Relaxed structures from a DFT study of an uncharged 180° domain wall in a CuInP2S6-type monolayer of CuInP2S6; at -2% biaxial strain, started between two rows of mobile ions

They can include metastable forms, forms that only their symmetry keeps from distorting, and reference structures, such as a clean host or a free molecule. Many lattices were held, and may come from another functional.

A free-standing sheet (2 Cu, 2 In, 4 P and 12 S atoms), relaxed in r2SCAN+rVV10:
20
Lattice="5.1657 -2.9824 0 10.3315 5.9649 0 0 0 18" pbc="T T F"
S 5.327 -1.06 7.147
S 11.927 4.869 7.113
S 8.639 4.976 7.211
S 8.624 -0.838 7.331
Cu 3.447 -0.019 7.532
S 10.241 1.952 7.472
S 6.874 2.073 7.47
P 10.302 5.935 7.763
P 10.356 0.028 7.999
In 12.113 2.943 8.933
In 6.824 0.032 9.067
P 5.178 -2.947 10.001
P 5.155 2.942 10.237
S 3.524 -1.957 10.53
S 1.736 0.898 10.528
Cu 8.591 2.975 10.468
S 10.459 4.067 10.669
S 5.155 1.022 10.789
S 8.584 0.833 10.887
S 11.916 1.101 10.853

A free-standing sheet (2 Cu, 2 In, 4 P and 12 S atoms), relaxed in r2SCAN+rVV10:
20
Lattice="5.1657 -2.9824 0 10.3315 5.9649 0 0 0 18" pbc="T T F"
S 5.042 -1.048 7.305
S 1.737 -0.86 7.305
S 3.552 1.908 7.305
S 10.207 1.935 7.305
S 6.903 2.123 7.305
S 8.718 4.89 7.305
P 0 0 7.833
P 5.166 2.982 7.833
In 6.888 0 8.741
In 12.053 2.982 8.741
P 0 0 10.069
P 5.166 2.982 10.069
Cu 3.444 0 10.365
Cu 8.61 2.982 10.365
S 6.754 -1.87 10.695
S 8.574 0.819 10.695
S 5.335 1.05 10.695
S 11.92 1.113 10.695
S 13.739 3.802 10.695
S 10.501 4.033 10.695

A free-standing sheet (4 Cu, 4 In, 8 P and 24 S atoms), relaxed in r2SCAN+rVV10:
40
Lattice="5.1657 -2.9824 0 20.6629 11.9298 0 0 0 18" pbc="T T F"
S 24.101 8.145 6.929
S 22.277 10.85 6.949
S 5.372 -0.999 7.032
S 20.796 7.843 7.01
S 17.081 7.83 7.071
S 13.782 7.917 7.19
Cu 18.937 8.966 7.321
S 8.651 -0.81 7.364
Cu 3.463 -0.006 7.452
S 6.884 2.077 7.518
P 5.188 -2.956 7.585
S 10.267 1.985 7.593
S 15.363 4.853 7.565
S 8.709 4.84 7.699
S 12.084 5.09 7.688
P 15.445 8.898 7.696
P 10.38 0.044 8.068
P 10.323 5.93 8.18
In 17.271 5.917 8.915
In 22.378 8.948 8.858
In 6.821 0.021 9.085
In 12.058 2.977 9.142
P 20.637 11.905 9.82
P 20.677 6.029 9.932
S 3.532 -1.903 10.312
P 5.149 2.912 10.304
S 20.501 9.962 10.301
S 1.687 0.819 10.435
P 15.509 3.015 10.415
S 17.248 9.884 10.407
Cu 13.761 5.979 10.548
S 19.02 7 10.482
S 15.636 7.087 10.636
Cu 8.627 2.988 10.679
S 5.131 0.982 10.81
S 8.572 0.813 10.929
S 11.891 1.054 10.99
S 17.112 4.153 10.968
S 13.755 3.84 11.051
S 10.501 4.067 11.071

A free-standing sheet (4 Cu, 4 In, 8 P and 24 S atoms), relaxed in r2SCAN+rVV10:
40
Lattice="5.1657 -2.9824 0 20.6629 11.9298 0 0 0 18" pbc="T T F"
S 5.042 -1.048 7.305
S 1.737 -0.86 7.305
S 3.552 1.908 7.305
S 10.207 1.935 7.305
S 6.903 2.123 7.305
S 8.718 4.89 7.305
S 15.373 4.917 7.305
S 12.069 5.105 7.305
S 13.884 7.873 7.305
S 20.539 7.899 7.305
S 17.235 8.087 7.305
S 19.05 10.855 7.305
P 0 0 7.833
P 5.166 2.982 7.833
P 10.331 5.965 7.833
P 15.497 8.947 7.833
In 6.888 0 8.741
In 12.053 2.982 8.741
In 17.219 5.965 8.741
In 22.385 8.947 8.741
P 0 0 10.069
P 5.166 2.982 10.069
P 10.331 5.965 10.069
P 15.497 8.947 10.069
Cu 3.444 0 10.365
Cu 8.61 2.982 10.365
Cu 13.775 5.965 10.365
Cu 18.941 8.947 10.365
S 6.754 -1.87 10.695
S 8.574 0.819 10.695
S 5.335 1.05 10.695
S 11.92 1.113 10.695
S 13.739 3.802 10.695
S 10.501 4.033 10.695
S 17.086 4.095 10.695
S 18.905 6.784 10.695
S 15.667 7.015 10.695
S 22.251 7.078 10.695
S 24.071 9.767 10.695
S 20.832 9.998 10.695

A free-standing sheet (2 Cu, 2 In, 4 P and 12 S atoms), relaxed in PBEsol:
20
Lattice="5.1333 -2.9637 0 10.2665 5.9274 0 0 0 18" pbc="T T F"
S 5.311 -1.038 7.132
S 11.863 4.814 7.085
S 8.573 4.921 7.2
S 8.551 -0.834 7.322
Cu 3.426 -0.025 7.508
S 10.14 1.966 7.493
S 6.862 2.08 7.494
P 10.242 5.893 7.75
P 10.285 0.032 8.009
In 12.042 2.921 8.926
In 6.775 0.034 9.074
P 5.152 -2.932 9.991
P 5.116 2.925 10.25
S 3.503 -1.908 10.506
S 1.765 0.873 10.507
Cu 8.532 2.955 10.492
S 10.402 4.025 10.678
S 5.108 0.993 10.8
S 8.504 0.825 10.915
S 11.846 1.117 10.868

A free-standing sheet (2 Cu, 2 In, 4 P and 12 S atoms), relaxed in PBEsol:
20
Lattice="5.1333 -2.9637 0 10.2665 5.9274 0 0 0 18" pbc="T T F"
S 4.971 -1.021 7.307
S 1.763 -0.83 7.307
S 3.532 1.852 7.307
S 10.104 1.942 7.307
S 6.896 2.133 7.307
S 8.666 4.816 7.307
P 0 0 7.83
P 5.133 2.964 7.83
In 6.844 0 8.717
In 11.978 2.964 8.717
P 0 0 10.068
P 5.133 2.964 10.068
Cu 3.422 0 10.378
Cu 8.555 2.964 10.378
S 6.721 -1.833 10.693
S 8.493 0.81 10.693
S 5.319 1.023 10.693
S 11.855 1.131 10.693
S 13.626 3.773 10.693
S 10.452 3.987 10.693

A free-standing sheet (4 Cu, 4 In, 8 P and 24 S atoms), relaxed in PBEsol:
40
Lattice="5.1333 -2.9637 0 20.533 11.8548 0 0 0 18" pbc="T T F"
S 23.934 8.104 6.9
S 22.156 10.76 6.926
S 5.369 -0.965 7.026
S 16.986 7.764 7.034
S 20.68 7.81 6.974
S 13.682 7.842 7.165
Cu 18.821 8.915 7.283
S 8.583 -0.81 7.378
Cu 3.451 -0.016 7.451
P 5.165 -2.934 7.565
S 10.167 1.994 7.63
S 6.873 2.072 7.552
S 15.227 4.826 7.565
S 8.655 4.749 7.739
S 12.052 5.084 7.728
P 15.348 8.842 7.666
P 10.315 0.042 8.094
P 10.255 5.885 8.199
In 17.159 5.877 8.886
In 22.236 8.892 8.85
In 6.776 0.016 9.114
In 11.983 2.957 9.15
P 20.502 11.824 9.801
P 20.545 5.991 9.905
S 3.51 -1.84 10.272
P 5.116 2.894 10.334
S 20.319 9.87 10.261
S 1.7 0.782 10.435
P 15.41 3.006 10.435
S 18.891 6.988 10.447
S 17.176 9.802 10.37
Cu 13.661 5.944 10.548
S 15.541 7.028 10.622
Cu 8.577 2.975 10.717
S 5.084 0.951 10.835
S 8.498 0.81 10.966
S 11.824 1.068 11.026
S 17.013 4.167 10.974
S 13.641 3.822 11.074
S 10.451 4.033 11.1

A free-standing sheet (4 Cu, 4 In, 8 P and 24 S atoms), relaxed in PBEsol:
40
Lattice="5.1333 -2.9637 0 20.533 11.8548 0 0 0 18" pbc="T T F"
S 4.971 -1.021 7.307
S 1.763 -0.83 7.307
S 3.532 1.852 7.307
S 10.104 1.942 7.307
S 6.896 2.133 7.307
S 8.666 4.816 7.307
S 15.237 4.906 7.307
S 12.03 5.097 7.307
S 13.799 7.779 7.307
S 20.371 7.87 7.307
S 17.163 8.061 7.307
S 18.932 10.743 7.307
P 0 0 7.83
P 5.133 2.964 7.83
P 10.267 5.927 7.83
P 15.4 8.891 7.83
In 6.844 0 8.717
In 11.978 2.964 8.717
In 17.111 5.927 8.717
In 22.244 8.891 8.717
P 0 0 10.068
P 5.133 2.964 10.068
P 10.267 5.927 10.068
P 15.4 8.891 10.068
Cu 3.422 0 10.378
Cu 8.555 2.964 10.378
Cu 13.689 5.927 10.378
Cu 18.822 8.891 10.378
S 6.721 -1.833 10.693
S 8.493 0.81 10.693
S 5.319 1.023 10.693
S 11.855 1.131 10.693
S 13.626 3.773 10.693
S 10.452 3.987 10.693
S 16.988 4.095 10.693
S 18.759 6.737 10.693
S 15.585 6.95 10.693
S 22.121 7.058 10.693
S 23.893 9.701 10.693
S 20.719 9.914 10.693

A free-standing sheet (2 Cu, 2 In, 4 P and 12 S atoms), relaxed in LDA:
20
Lattice="5.0799 -2.9329 0 10.1599 5.8658 0 0 0 18" pbc="T T F"
S 5.259 -1.024 7.135
S 11.747 4.748 7.091
S 8.475 4.838 7.227
S 8.456 -0.823 7.318
Cu 3.391 -0.024 7.501
S 10.006 1.97 7.524
S 6.814 2.08 7.513
P 10.135 5.823 7.756
P 10.175 0.04 8.014
In 11.918 2.892 8.935
In 6.705 0.035 9.065
P 5.107 -2.899 9.986
P 5.055 2.89 10.244
S 3.474 -1.858 10.487
S 1.783 0.852 10.476
Cu 8.444 2.925 10.499
S 10.299 3.979 10.682
S 5.033 0.96 10.773
S 8.398 0.816 10.909
S 11.723 1.11 10.865

A free-standing sheet (2 Cu, 2 In, 4 P and 12 S atoms), relaxed in LDA:
20
Lattice="5.0799 -2.9329 0 10.1599 5.8658 0 0 0 18" pbc="T T F"
S 4.895 -0.997 7.32
S 1.769 -0.808 7.32
S 3.496 1.805 7.32
S 9.975 1.936 7.32
S 6.849 2.125 7.32
S 8.576 4.738 7.32
P 0 0 7.833
P 5.08 2.933 7.833
In 6.773 0 8.706
In 11.853 2.933 8.706
P 0 0 10.061
P 5.08 2.933 10.061
Cu 3.387 0 10.381
Cu 8.467 2.933 10.381
S 6.658 -1.801 10.68
S 8.391 0.801 10.68
S 5.271 1.001 10.68
S 11.738 1.131 10.68
S 13.471 3.734 10.68
S 10.351 3.934 10.68

A free-standing sheet (4 Cu, 4 In, 8 P and 24 S atoms), relaxed in LDA:
40
Lattice="5.0799 -2.9329 0 20.3197 11.7316 0 0 0 18" pbc="T T F"
S 23.68 8.015 6.881
S 21.94 10.636 6.904
S 5.329 -0.94 7.013
S 16.819 7.665 7.048
S 20.469 7.722 6.965
S 13.53 7.722 7.201
Cu 18.63 8.819 7.267
S 8.494 -0.799 7.372
Cu 3.422 -0.015 7.428
P 5.12 -2.904 7.538
S 6.828 2.067 7.568
S 15.038 4.789 7.605
S 10.043 1.998 7.661
P 15.187 8.739 7.674
S 8.559 4.672 7.793
S 11.947 5.051 7.781
P 10.213 0.049 8.099
P 10.142 5.826 8.236
In 22.011 8.797 8.826
In 16.979 5.815 8.899
In 6.706 0.014 9.101
In 11.852 2.93 9.174
P 20.294 11.696 9.764
P 20.336 5.937 9.901
S 3.481 -1.793 10.219
S 20.086 9.748 10.207
P 5.055 2.857 10.326
S 17.029 9.696 10.339
S 1.708 0.754 10.395
S 18.696 6.947 10.432
P 15.245 2.982 10.462
Cu 13.516 5.888 10.572
S 15.381 6.957 10.628
Cu 8.482 2.947 10.733
S 5.003 0.914 10.799
S 8.389 0.801 10.952
S 11.693 1.057 11.035
S 16.841 4.145 10.987
S 13.481 3.788 11.096
S 10.341 3.985 11.119

A free-standing sheet (4 Cu, 4 In, 8 P and 24 S atoms), relaxed in LDA:
40
Lattice="5.0799 -2.9329 0 20.3197 11.7316 0 0 0 18" pbc="T T F"
S 4.895 -0.997 7.32
S 1.769 -0.808 7.32
S 3.496 1.805 7.32
S 9.975 1.936 7.32
S 6.849 2.125 7.32
S 8.576 4.738 7.32
S 15.055 4.869 7.32
S 11.929 5.058 7.32
S 13.655 7.671 7.32
S 20.135 7.802 7.32
S 17.009 7.991 7.32
S 18.735 10.604 7.32
P 0 0 7.833
P 5.08 2.933 7.833
P 10.16 5.866 7.833
P 15.24 8.799 7.833
In 6.773 0 8.706
In 11.853 2.933 8.706
In 16.933 5.866 8.706
In 22.013 8.799 8.706
P 0 0 10.061
P 5.08 2.933 10.061
P 10.16 5.866 10.061
P 15.24 8.799 10.061
Cu 3.387 0 10.381
Cu 8.467 2.933 10.381
Cu 13.546 5.866 10.381
Cu 18.626 8.799 10.381
S 6.658 -1.801 10.68
S 8.391 0.801 10.68
S 5.271 1.001 10.68
S 11.738 1.131 10.68
S 13.471 3.734 10.68
S 10.351 3.934 10.68
S 16.818 4.064 10.68
S 18.551 6.666 10.68
S 15.431 6.867 10.68
S 21.897 6.997 10.68
S 23.631 9.599 10.68
S 20.511 9.8 10.68
